Relaxed surfaces of RuGaO4 (Cmmm)

Miller indices refer to the conventional cell with roughly a = 6.4 Å, b = 6.4 Å, c = 3.0 Å. A slab's termination, or an adsorbate's site, needn't be the most stable one. Unless it was free, the lattice is the bulk crystal's, which may come from another functional.

A (010) slab (4 Ga, 16 O and 4 Ru atoms), relaxed in r2SCAN:
24
Lattice="2.9653 0 0 0 6.3554 0 0 0 26.9163" pbc="T T F"
O 1.483 3.178 7.189
O 0 1.214 8.36
Ru 0 3.178 8.38
O 0 5.141 8.36
Ga 1.483 0 8.64
O 1.483 3.178 9.715
O 1.483 0 10.549
Ga 1.483 3.178 11.707
O 0 1.927 11.791
O 0 4.428 11.791
Ru 0 0 11.851
O 1.483 0 13.11
O 1.483 3.178 13.805
O 0 1.251 15.125
Ru 0 3.178 15.065
O 0 5.105 15.125
Ga 1.483 0 15.209
O 1.483 3.178 16.367
O 1.483 0 17.202
Ga 1.483 3.178 18.277
Ru 0 0 18.537
O 0 1.964 18.557
O 0 4.392 18.557
O 1.483 0 19.728

A (130) slab (12 Ga, 48 O and 12 Ru atoms), relaxed in r2SCAN:
72
Lattice="2.9653 0 0 0 20.1868 0 0 0 29.3547" pbc="T T F"
O 1.483 18.645 7
O 0 16.335 7.831
Ru 0 18.349 8.145
O 0 20.133 8.808
Ga 1.483 15.909 8.893
O 1.483 14.101 9.262
O 1.483 4.354 9.364
O 1.483 17.821 9.44
Ga 1.483 0.955 9.629
O 0 2.125 9.789
O 0 11.966 9.951
Ru 0 3.961 10.492
Ru 0 13.545 10.458
O 0 15.82 10.645
O 0 5.782 11.121
O 1.483 0.167 11.346
O 1.483 10.236 11.424
Ga 1.483 16.986 11.514
O 1.483 3.487 11.747
O 1.483 13.585 11.706
Ga 1.483 6.819 11.804
O 0 8.026 11.929
O 0 18.11 11.889
Ru 0 9.873 12.562
Ru 0 19.944 12.6
O 0 1.57 13.207
O 0 11.7 13.171
O 1.483 16.211 13.284
Ga 1.483 2.776 13.61
O 1.483 6.107 13.572
Ga 1.483 12.821 13.698
O 1.483 9.425 13.813
O 1.483 19.511 13.796
O 0 14.02 14.018
O 0 3.899 14.152
Ru 0 15.858 14.546
Ru 0 5.711 14.807
O 0 17.669 15.201
O 0 7.549 15.333
O 1.483 12.145 15.537
O 1.483 2.057 15.558
Ga 1.483 8.748 15.652
Ga 1.483 18.792 15.744
O 1.483 15.461 15.781
O 1.483 5.358 16.068
O 0 19.998 16.147
O 0 9.87 16.178
Ru 0 1.624 16.753
Ru 0 11.696 16.787
O 0 13.543 17.422
O 0 3.459 17.463
Ga 1.483 14.75 17.548
O 1.483 7.985 17.644
O 1.483 18.081 17.607
Ga 1.483 4.583 17.838
O 1.483 11.334 17.925
O 1.483 1.215 18.008
O 0 15.787 18.232
O 0 5.75 18.706
Ru 0 8.024 18.892
Ru 0 17.607 18.862
O 0 9.603 19.398
O 0 19.443 19.566
Ga 1.483 0.427 19.725
O 1.483 3.748 19.912
O 1.483 17.214 19.99
O 1.483 7.469 20.088
O 0 1.436 20.545
Ga 1.483 5.66 20.458
Ru 0 3.221 21.208
O 0 5.235 21.52
O 1.483 2.925 22.352

A (111) slab (10 Ga, 40 O and 10 Ru atoms), relaxed in r2SCAN:
60
Lattice="7.0132 0 0 1.2538 7.156 0 0 0 25.916" pbc="T T F"
O 1.098 2.884 7.244
O 5.231 6.462 7.244
O 6.278 0.745 7.312
O 3.398 4.323 7.312
Ru 2.792 2.81 8.016
Ru 6.925 6.388 8.016
Ga 6.483 2.631 8.156
Ga 3.603 6.209 8.156
O 4.608 2.316 8.635
O 1.729 5.894 8.635
O 2.224 0.923 8.716
O 6.357 4.501 8.716
O 2.237 3.278 9.732
O 6.371 6.856 9.732
O 6.866 1.873 9.803
O 3.986 5.451 9.803
Ru 1.617 1.506 10.505
Ga 5.094 1.593 10.467
Ru 5.75 5.084 10.505
Ga 2.214 5.171 10.467
O 3.37 1.224 11.206
O 5.105 3.419 11.208
O 7.504 4.802 11.206
O 2.225 6.997 11.208
O 5.638 0.875 12.209
O 1.033 2.253 12.217
O 2.759 4.453 12.209
O 5.167 5.831 12.217
Ru 0.372 0.551 12.958
Ga 3.879 0.551 12.958
Ga 0.999 4.129 12.958
Ru 4.506 4.129 12.958
O 2.119 0.226 13.707
O 3.844 2.426 13.699
O 6.252 3.804 13.707
O 7.978 6.004 13.699
O 6.786 1.261 14.708
O 1.507 3.455 14.71
O 3.906 4.839 14.708
O 5.641 7.033 14.71
Ga 6.797 3.087 15.449
Ru 3.261 3.173 15.411
Ga 3.917 6.665 15.449
Ru 7.394 6.751 15.411
O 5.025 2.806 16.113
O 2.145 6.384 16.113
O 2.64 1.402 16.184
O 6.774 4.98 16.184
O 5.534 0.178 17.2
O 2.654 3.756 17.2
O 7.282 2.363 17.282
O 4.403 5.941 17.281
Ga 5.408 2.048 17.76
Ga 2.528 5.626 17.76
Ru 2.086 1.87 17.9
Ru 6.219 5.447 17.9
O 1.479 0.356 18.604
O 5.613 3.934 18.604
O 3.78 1.796 18.673
O 7.913 5.374 18.672

A (221) slab (12 Ga, 48 O and 12 Ru atoms), relaxed in r2SCAN:
72
Lattice="8.6928 0 0 4.0463 7.9239 0 0 0 25.3077" pbc="T T F"
O 9.177 2.22 7.219
O 11.9 6.936 7.309
O 5.988 7.644 7.423
Ru 0.303 0.43 7.485
O 5.15 2.146 7.525
O 9.288 7.477 7.84
O 3.084 3.712 7.907
Ga 10.077 3.436 8.432
Ga 7.603 7.632 8.449
Ru 4.519 2.958 8.846
O 7.676 0.736 8.861
Ru 10.723 6.922 8.92
O 5.331 4.515 8.991
O 9.633 5.134 9.056
O 3.286 1.35 9.226
O 7.167 6.332 9.658
O 9.53 2.455 9.881
O 5.787 2.118 10.093
O 3.432 6.118 10.056
Ga 5.359 6.143 10.133
Ga 7.7 2.208 10.193
O 3.345 3.289 10.609
O 9.621 7.274 10.587
Ru 8.695 5.589 10.791
Ru 2.345 1.664 10.939
O 7.575 3.974 10.95
O 5.306 7.89 10.944
Ga 5.619 0.981 11.724
O 7.54 1.119 11.672
Ga 3.27 4.985 11.684
O 5.178 5.14 11.677
O 10.072 4.851 11.883
O 3.725 0.85 11.953
O 7.688 6.032 12.394
O 1.335 2.113 12.541
Ru 0.342 0.405 12.635
Ru 6.614 4.368 12.67
O 5.621 2.661 12.764
O 12.007 6.665 12.911
O 3.231 3.923 13.352
O 9.623 7.846 13.422
O 8.109 3.654 13.633
Ga 10.03 3.793 13.581
O 5.825 7.557 13.628
Ga 7.733 7.711 13.621
O 8.074 0.799 14.356
Ru 4.611 3.109 14.366
O 5.696 4.807 14.361
Ru 11 7.108 14.514
O 3.611 1.484 14.696
O 10.074 5.423 14.718
Ga 7.949 2.566 15.113
O 9.862 2.655 15.213
Ga 5.643 6.554 15.172
O 7.571 6.579 15.249
O 6.119 2.318 15.424
O 3.835 6.365 15.647
O 3.67 3.423 16.078
O 10.063 7.563 16.248
O 1.626 0.258 16.314
O 7.973 4.037 16.445
Ru 8.972 5.775 16.386
Ru 2.437 1.815 16.459
Ga 5.572 1.336 16.872
Ga 3.4 5.065 16.856
O 3.873 1.06 17.398
O 10.407 5.22 17.465
O 1.807 2.627 17.781
Ru 6.653 4.343 17.821
O 5.014 5.053 17.882
O 7.794 5.761 17.997
O 6.472 2.553 18.086

A (210) slab (8 Ga, 32 O and 8 Ru atoms, net moment 0.3 μB), relaxed in r2SCAN:
48
Lattice="2.9653 0 0 0 14.7085 0 0 0 25.551" pbc="T T F"
O 1.483 7.354 7.134
O 0 10.136 7.443
O 0 3.208 7.491
Ru 0 6.667 8.1
Ga 1.483 3.454 8.38
O 1.483 12.244 8.416
O 1.483 5.437 8.558
Ru 0 10.998 8.875
O 0 0.174 9.017
Ga 1.483 13.827 9.368
O 0 7.767 9.565
O 1.483 10.138 9.798
O 1.483 2.372 9.985
O 0 4.533 10.611
O 0 12.49 10.627
Ru 0 1.306 10.744
Ga 1.483 8.398 10.805
O 1.483 0.005 11.187
O 1.483 6.573 11.588
O 0 8.939 11.815
Ga 1.483 12.734 11.96
Ru 0 5.395 12.056
O 0 2.117 12.462
O 1.483 10.942 12.696
O 1.483 4.42 12.899
O 0 13.25 13.13
Ru 0 9.966 13.536
Ga 1.483 2.628 13.633
O 0 6.422 13.778
O 1.483 8.785 14.004
O 1.483 0.656 14.405
Ga 1.483 6.963 14.786
Ru 0 14.063 14.845
O 0 2.875 14.968
O 0 10.827 14.981
O 1.483 12.996 15.602
O 1.483 5.227 15.797
O 0 7.592 16.031
Ga 1.483 1.54 16.225
O 0 0.483 16.573
Ru 0 4.367 16.719
O 1.483 9.916 17.023
O 1.483 3.121 17.18
Ga 1.483 11.902 17.198
Ru 0 8.691 17.494
O 0 5.23 18.15
O 0 12.141 18.089
O 1.483 8.013 18.467

A (210) slab (8 Ga, 32 O and 8 Ru atoms), relaxed in r2SCAN with the first 22 atoms held:
48
Lattice="2.9653 0 0 0 14.7085 0 0 0 27.9323" pbc="T T F"
O 0 10.639 11.509
Ru 0 7.11 11.817
Ga 1.483 14.464 11.817
O 0 3.58 12.125
O 1.483 5.961 12.367
O 1.483 12.622 12.699
O 0 0.294 12.941
Ga 1.483 4.119 13.25
Ru 0 11.473 13.25
O 0 7.944 13.558
O 1.483 10.325 13.8
O 1.483 2.277 14.132
O 0 4.658 14.374
Ru 0 1.129 14.683
Ga 1.483 8.483 14.683
O 0 12.308 14.991
O 1.483 14.688 15.233
O 1.483 6.641 15.565
O 0 9.022 15.807
Ru 0 5.492 16.115
Ga 1.483 12.846 16.115
O 0 1.963 16.424
O 0 12.093 7.288
O 1.483 13.905 8.319
O 0 1.905 8.513
Ga 1.483 0.897 8.851
Ru 0 12.649 8.87
O 1.483 11.435 9.429
O 1.483 3.99 9.826
O 0 6.55 10.234
Ru 0 2.938 10.343
O 0 13.837 10.585
O 1.483 1.53 10.715
Ga 1.483 10.081 10.688
O 1.483 8.368 11.287
O 1.483 4.234 16.646
Ga 1.483 2.521 17.244
O 1.483 11.072 17.217
O 0 13.474 17.348
Ru 0 9.665 17.589
O 0 6.052 17.698
O 1.483 8.613 18.106
O 1.483 1.167 18.503
Ga 1.483 11.706 19.08
Ru 0 14.662 19.063
O 0 10.698 19.419
O 1.483 13.406 19.614
O 0 0.51 20.644
